Relaxed crystal structures

Ir5Pt4 (I4/mmm), relaxed in r2SCAN:
{"group": "I4/mmm", "cell": {"a": 8.255, "c": 3.882}, "sites": [["Ir", "2a", 0, 0, 0], ["Ir", "8h", 0.3371, 0.3371, 0], ["Pt", "8i", 0.3275, 0, 0]]}

Nb4Pd5 (I4/mmm), relaxed in r2SCAN:
{"group": "I4/mmm", "cell": {"a": 8.814, "c": 3.733}, "sites": [["Nb", "8i", 0.3285, 0, 0], ["Pd", "2a", 0, 0, 0], ["Pd", "8h", 0.3346, 0.3346, 0]]}

MoRu8 (I4/mmm), relaxed in r2SCAN:
{"group": "I4/mmm", "cell": {"a": 8.076, "c": 3.802}, "sites": [["Mo", "2a", 0, 0, 0], ["Ru", "8h", 0.3315, 0.3315, 0], ["Ru", "8i", 0.3345, 0, 0]]}

Ni5Pt4 (I4/mmm), relaxed in r2SCAN:
{"group": "I4/mmm", "cell": {"a": 7.851, "c": 3.755}, "sites": [["Ni", "2a", 0, 0, 0], ["Ni", "8h", 0.3383, 0.3383, 0], ["Pt", "8i", 0.3196, 0, 0]]}

Pd5Ag4 (I4/mmm), relaxed in r2SCAN:
{"group": "I4/mmm", "cell": {"a": 8.511, "c": 3.942}, "sites": [["Pd", "2a", 0, 0, 0], ["Pd", "8h", 0.3341, 0.3341, 0], ["Ag", "8i", 0.3297, 0, 0]]}
